Relaxed point defects in GaAl7O12 (R-3)

Each is one defect in a periodic cell, named by the atoms that it adds and removes. Nearby atoms may have rearranged, and its site needn't be the most stable one. Unless it was free, the lattice is the bulk crystal's, which may come from another functional.

One interstitial Cd atom (Al28CdGa4O48, charge +2), loosely relaxed in r2SCAN:
81
Lattice="-4.7878 -8.2928 0 -9.5756 0 0 0 -5.5285 -8.7039" pbc="T T T"
Al -11.935 -12.415 -8.455
Al -4.82 -11.035 -8.535
Al -9.58 -8.318 -8.452
Al -4.812 -8.287 -8.454
Al -7.197 -12.454 -8.448
O -8.851 -12.346 -7.697
O -8.793 -9.781 -7.656
O -8.624 -6.948 -7.655
O -3.857 -6.933 -7.669
O -6.468 -5.644 -7.658
O -11.045 -11.024 -7.638
O -11.237 -8.196 -7.61
O -6.454 -8.171 -7.608
O -1.715 -5.671 -7.64
O -13.555 -12.268 -7.532
O -6.281 -11.102 -7.489
O -4.082 -9.744 -7.52
Al -4.793 -5.544 -6.977
Al -11.962 -9.668 -6.757
Al -7.183 -9.65 -6.754
Ga -9.58 -5.544 -6.815
Al -7.184 -6.919 -6.301
Al -2.387 -6.937 -6.304
Ga -9.565 -11.043 -6.243
Al -4.777 -11.042 -6.081
O -3.288 -5.485 -5.569
O -5.488 -6.845 -5.538
O -5.59 -4.318 -5.525
O -12.677 -10.943 -5.4
O -7.856 -10.915 -5.417
O -5.714 -9.654 -5.389
O -10.521 -9.639 -5.402
O -7.909 -8.391 -5.447
O -3.117 -8.415 -5.45
O -10.353 -6.805 -5.403
O -8.101 -5.563 -5.42
O -0.72 -4.24 -5.361
Al -9.567 -8.268 -4.606
Al -4.758 -8.301 -4.604
Al -7.21 -4.172 -4.604
Al -2.373 -4.132 -4.609
Al -4.749 -5.555 -4.525
Al -11.966 -9.677 -4.111
Al -7.145 -9.648 -4.111
Al -9.592 -5.525 -4.119
O -3.869 -4.099 -3.453
O -3.919 -7.009 -3.445
O -6.53 -5.489 -3.369
O -13.631 -9.586 -3.286
O -8.779 -9.458 -3.291
O -6.236 -8.234 -3.262
O -8.906 -7.007 -3.27
O -8.658 -4.155 -3.255
O -6.487 -2.925 -3.257
O -11.019 -8.342 -3.247
O -11.258 -5.395 -3.244
O -1.661 -2.865 -3.237
Al -11.866 -6.954 -2.455
Al -7.305 -6.947 -2.461
Ga -4.77 -2.651 -2.512
Al -9.569 -2.775 -2.429
Cd -4.788 -5.527 -2.178
Al -9.578 -8.282 -1.925
Al -7.283 -4.101 -1.899
Al -2.269 -4.111 -1.895
Ga -4.8 -8.405 -1.843
O -7.909 -8.192 -1.118
O -12.659 -8.134 -1.096
O -10.488 -6.903 -1.098
O -7.887 -5.663 -1.112
O -10.242 -4.05 -1.085
O -3.335 -2.823 -1.091
O -8.129 -2.715 -1.107
O -0.792 -1.598 -1.063
O -5.514 -1.472 -1.068
O -3.042 -5.573 -0.989
O -5.697 -6.958 -0.897
O -5.654 -4.046 -0.908
Al -9.554 -5.532 -0.236
Al -7.179 -1.381 -0.243
Al -2.426 -1.409 -0.243

One interstitial Cd atom (Al28CdGa4O48), relaxed in r2SCAN:
81
Lattice="-4.7878 -8.2928 0 -9.5756 0 0 0 -5.5285 -8.7039" pbc="T T T"
Al -11.876 -12.374 -8.47
Al -7.282 -12.389 -8.47
Al -9.566 -8.405 -8.471
Al -4.787 -8.293 -8.484
Cd -9.574 -5.529 -8.441
O -8.927 -12.351 -7.669
O -13.414 -11.949 -7.697
O -11.021 -10.969 -7.669
O -8.776 -9.847 -7.671
O -8.428 -7.286 -7.698
O -2.096 -5.639 -7.696
O -6.233 -11.095 -7.618
O -4.051 -9.673 -7.615
O -6.351 -8.238 -7.616
O -11.211 -8.143 -7.618
O -3.957 -6.965 -7.616
O -6.49 -5.636 -7.619
Al -7.147 -9.681 -6.807
Al -11.979 -9.641 -6.807
Al -4.809 -5.554 -6.807
Al -4.752 -11.043 -6.314
Al -7.186 -6.947 -6.315
Al -2.422 -6.887 -6.314
Ga -9.574 -11.056 -6.234
Ga -9.575 -5.529 -6.243
O -12.675 -10.943 -5.453
O -5.715 -9.679 -5.48
O -7.925 -8.43 -5.454
O -3.122 -8.404 -5.479
O -5.523 -6.798 -5.479
O -3.336 -5.506 -5.453
O -7.85 -10.955 -5.431
O -10.525 -9.614 -5.432
O -5.56 -4.309 -5.431
O -10.463 -6.843 -5.196
O -7.993 -5.638 -5.197
O -0.695 -4.104 -5.198
Al -4.787 -8.294 -4.755
Al -9.569 -8.299 -4.566
Al -7.179 -4.137 -4.566
Al -2.401 -4.148 -4.566
Al -11.969 -9.661 -4.152
Al -7.168 -9.681 -4.152
Al -4.799 -5.536 -4.152
Al -9.574 -5.528 -3.856
O -13.65 -9.619 -3.385
O -6.293 -8.245 -3.385
O -3.992 -7.011 -3.384
O -8.816 -9.521 -3.312
O -3.836 -4.188 -3.311
O -6.495 -2.875 -3.312
O -11.05 -8.334 -3.218
O -8.864 -7.037 -3.209
O -11.237 -5.387 -3.208
O -6.408 -5.406 -3.218
O -8.623 -4.158 -3.209
O -1.69 -2.846 -3.218
Ga -4.787 -2.764 -2.498
Al -11.962 -6.9 -2.438
Al -7.194 -6.911 -2.437
Al -9.569 -2.774 -2.438
Ga -4.787 -8.293 -2.19
Al -9.593 -8.292 -1.934
Al -7.173 -4.164 -1.933
Al -2.382 -4.131 -1.933
O -7.927 -8.183 -1.183
O -3.12 -5.63 -1.182
O -8.101 -2.775 -1.184
O -12.628 -8.211 -1.149
O -10.502 -6.894 -1.096
O -5.726 -6.832 -1.148
O -7.929 -5.651 -1.096
O -10.294 -4.044 -1.095
O -5.547 -4.029 -1.076
O -3.312 -2.79 -1.076
O -5.501 -1.477 -1.077
O -0.795 -1.544 -1.148
Al -4.726 -5.43 -0.258
Al -7.126 -1.485 -0.258
Al -2.51 -1.377 -0.256
Al -9.575 -5.529 -0.234

One interstitial Cd atom (Al28CdGa4O48, charge -2), loosely relaxed in r2SCAN:
81
Lattice="-4.7878 -8.2928 0 -9.5756 0 0 0 -5.5285 -8.7039" pbc="T T T"
Cd -4.808 -13.802 -8.703
Al -11.872 -12.407 -8.454
Al -7.263 -12.335 -8.451
Al -9.626 -8.382 -8.452
Al -4.801 -8.278 -8.483
O -13.421 -11.927 -7.666
O -8.439 -7.278 -7.666
O -2.12 -5.625 -7.667
O -8.916 -12.324 -7.637
O -11.035 -10.981 -7.638
O -8.81 -9.818 -7.637
O -4.077 -9.656 -7.601
O -6.356 -8.213 -7.598
O -3.967 -6.964 -7.601
O -6.275 -11.04 -7.518
O -11.244 -8.173 -7.521
O -6.454 -5.617 -7.522
Al -12.009 -9.662 -6.783
Al -7.181 -9.636 -6.781
Al -4.783 -5.537 -6.783
Ga -9.578 -5.52 -6.446
Al -4.782 -11.036 -6.304
Al -7.19 -6.919 -6.307
Al -2.421 -6.884 -6.305
Ga -9.586 -11.044 -6.221
O -12.681 -10.936 -5.452
O -5.734 -9.661 -5.463
O -7.945 -8.417 -5.453
O -3.135 -8.4 -5.465
O -5.526 -6.779 -5.465
O -3.346 -5.483 -5.453
O -7.876 -10.938 -5.398
O -10.532 -9.615 -5.398
O -5.563 -4.286 -5.398
O -10.429 -6.808 -5.25
O -8.044 -5.598 -5.252
O -0.706 -4.141 -5.249
Al -4.799 -8.278 -4.755
Al -9.579 -8.272 -4.553
Al -7.202 -4.129 -4.554
Al -2.402 -4.143 -4.555
Al -11.981 -9.652 -4.139
Al -7.183 -9.665 -4.138
Al -4.805 -5.521 -4.138
Al -9.587 -5.514 -3.942
O -13.675 -9.656 -3.44
O -6.337 -8.197 -3.445
O -3.953 -6.987 -3.443
O -8.823 -9.508 -3.295
O -3.852 -4.179 -3.294
O -6.509 -2.856 -3.294
O -11.04 -8.31 -3.239
O -8.858 -7.014 -3.229
O -11.251 -5.393 -3.229
O -6.439 -5.378 -3.238
O -8.65 -4.134 -3.228
O -1.704 -2.857 -3.24
Ga -4.799 -2.75 -2.474
Al -11.962 -6.907 -2.386
Al -7.189 -6.879 -2.386
Al -9.607 -2.764 -2.385
Ga -4.792 -8.286 -2.25
Al -9.601 -8.256 -1.911
Al -7.206 -4.158 -1.91
Al -2.38 -4.131 -1.912
O -7.931 -8.177 -1.174
O -3.143 -5.619 -1.171
O -8.113 -2.752 -1.17
O -10.422 -6.83 -1.093
O -8.032 -5.579 -1.093
O -10.311 -4.137 -1.096
O -5.577 -3.973 -1.054
O -3.352 -2.811 -1.056
O -5.472 -1.467 -1.056
O -12.272 -8.166 -1.026
O -5.949 -6.51 -1.021
O -0.965 -1.866 -1.023
Al -9.588 -5.514 -0.211
Al -4.758 -5.407 -0.238
Al -7.125 -1.453 -0.24
Al -2.517 -1.386 -0.238

One interstitial Cd atom (Al28CdGa4O48, charge -1, atomic moments summing to 0.9 μB), loosely relaxed in r2SCAN:
81
Lattice="-4.7878 -8.2928 0 -9.5756 0 0 0 -5.5285 -8.7039" pbc="T T T"
Cd -9.574 -5.528 -8.605
Al -11.867 -12.404 -8.472
Al -7.261 -12.368 -8.47
Al -9.596 -8.398 -8.472
Al -4.787 -8.293 -8.487
O -8.91 -12.343 -7.656
O -13.411 -11.945 -7.691
O -11.023 -10.988 -7.656
O -8.791 -9.836 -7.657
O -8.427 -7.289 -7.693
O -2.1 -5.64 -7.691
O -6.251 -11.067 -7.569
O -4.059 -9.672 -7.608
O -11.227 -8.173 -7.569
O -6.346 -8.231 -7.609
O -3.955 -6.973 -7.608
O -6.457 -5.635 -7.569
Al -11.988 -9.664 -6.797
Al -7.162 -9.663 -6.798
Al -4.786 -5.549 -6.797
Ga -9.575 -5.529 -6.379
Al -4.763 -11.048 -6.317
Al -7.185 -6.935 -6.318
Al -2.413 -6.894 -6.317
Ga -9.575 -11.056 -6.233
O -12.676 -10.944 -5.454
O -5.719 -9.679 -5.471
O -7.925 -8.428 -5.455
O -3.121 -8.408 -5.471
O -5.522 -6.794 -5.471
O -3.335 -5.506 -5.454
O -7.858 -10.953 -5.418
O -10.524 -9.623 -5.418
O -5.554 -4.304 -5.418
O -10.433 -6.827 -5.237
O -8.023 -5.62 -5.237
O -0.694 -4.139 -5.238
Al -4.787 -8.293 -4.767
Al -9.568 -8.291 -4.566
Al -2.395 -4.153 -4.566
Al -7.185 -4.141 -4.567
Al -11.968 -9.662 -4.148
Al -7.17 -9.681 -4.148
Al -4.798 -5.535 -4.148
Al -9.574 -5.528 -3.917
O -13.661 -9.639 -3.407
O -6.305 -8.228 -3.407
O -3.969 -7.009 -3.407
O -8.813 -9.522 -3.307
O -3.839 -4.192 -3.306
O -6.497 -2.871 -3.306
O -11.035 -8.326 -3.237
O -8.853 -7.031 -3.227
O -11.238 -5.399 -3.227
O -6.423 -5.397 -3.237
O -8.632 -4.151 -3.227
O -1.689 -2.863 -3.238
Ga -4.787 -2.764 -2.487
Al -11.945 -6.909 -2.412
Al -7.194 -6.892 -2.412
Al -9.585 -2.784 -2.412
Ga -4.786 -8.292 -2.239
Al -9.587 -8.281 -1.927
Al -7.185 -4.164 -1.927
Al -2.376 -4.141 -1.927
O -7.923 -8.188 -1.182
O -3.127 -5.631 -1.182
O -8.099 -2.769 -1.183
O -12.399 -8.189 -1.075
O -10.446 -6.868 -1.097
O -5.858 -6.646 -1.074
O -7.979 -5.616 -1.097
O -10.299 -4.106 -1.097
O -5.559 -4.006 -1.067
O -3.327 -2.812 -1.068
O -0.889 -1.753 -1.073
O -5.476 -1.478 -1.068
Al -9.575 -5.529 -0.226
Al -4.74 -5.421 -0.248
Al -7.112 -1.477 -0.249
Al -2.51 -1.395 -0.247

One interstitial Cd atom (Al28CdGa4O48, charge +1, atomic moments summing to 0.9 μB), loosely relaxed in r2SCAN:
81
Lattice="-4.7878 -8.2928 0 -9.5756 0 0 0 -5.5285 -8.7039" pbc="T T T"
Al -11.871 -12.373 -8.47
Al -7.287 -12.387 -8.47
Al -9.566 -8.41 -8.471
Al -4.787 -8.292 -8.485
Cd -9.575 -5.528 -8.499
O -8.916 -12.352 -7.665
O -11.028 -10.979 -7.665
O -8.78 -9.836 -7.666
O -13.451 -12.044 -7.646
O -6.235 -11.094 -7.622
O -4.051 -9.707 -7.621
O -6.382 -8.219 -7.621
O -11.212 -8.145 -7.622
O -8.493 -7.205 -7.646
O -3.927 -6.947 -7.621
O -6.488 -5.636 -7.622
O -1.993 -5.625 -7.645
Al -7.156 -9.686 -6.802
Al -11.971 -9.647 -6.802
Al -4.809 -5.543 -6.801
Al -4.754 -11.022 -6.303
Al -7.166 -6.957 -6.303
Al -2.441 -6.901 -6.303
Ga -9.575 -5.531 -6.274
Ga -9.575 -11.057 -6.229
O -12.679 -10.942 -5.452
O -5.718 -9.676 -5.485
O -7.922 -8.428 -5.453
O -3.124 -8.41 -5.484
O -5.518 -6.797 -5.484
O -3.336 -5.511 -5.452
O -7.851 -10.955 -5.431
O -10.526 -9.616 -5.432
O -5.559 -4.31 -5.431
O -10.427 -6.831 -5.264
O -8.023 -5.615 -5.264
O -0.699 -4.144 -5.264
Al -4.787 -8.294 -4.765
Al -9.564 -8.303 -4.568
Al -2.407 -4.151 -4.568
Al -7.178 -4.132 -4.568
Al -11.965 -9.661 -4.146
Al -7.171 -9.685 -4.146
Al -4.8 -5.532 -4.146
Al -9.575 -5.528 -3.848
O -13.654 -9.619 -3.385
O -6.292 -8.243 -3.385
O -3.99 -7.013 -3.385
O -8.812 -9.517 -3.298
O -3.836 -4.194 -3.297
O -6.501 -2.872 -3.298
O -11.043 -8.317 -3.239
O -8.854 -7.036 -3.218
O -11.241 -5.396 -3.217
O -6.427 -5.406 -3.239
O -8.628 -4.15 -3.217
O -1.678 -2.862 -3.24
Ga -4.787 -2.764 -2.492
Al -11.956 -6.906 -2.433
Al -7.192 -6.902 -2.433
Al -9.577 -2.777 -2.433
Ga -4.787 -8.291 -2.229
Al -9.584 -8.293 -1.927
Al -7.176 -4.155 -1.926
Al -2.387 -4.138 -1.926
O -12.618 -8.221 -1.153
O -5.722 -6.818 -1.153
O -0.808 -1.548 -1.152
O -7.915 -8.178 -1.145
O -10.497 -6.895 -1.096
O -7.93 -5.646 -1.096
O -3.122 -5.642 -1.145
O -10.297 -4.048 -1.095
O -5.552 -4.026 -1.068
O -8.111 -2.767 -1.145
O -3.313 -2.795 -1.069
O -5.496 -1.474 -1.069
Al -9.575 -5.528 -0.237
Al -4.742 -5.43 -0.248
Al -7.119 -1.469 -0.249
Al -2.5 -1.392 -0.248
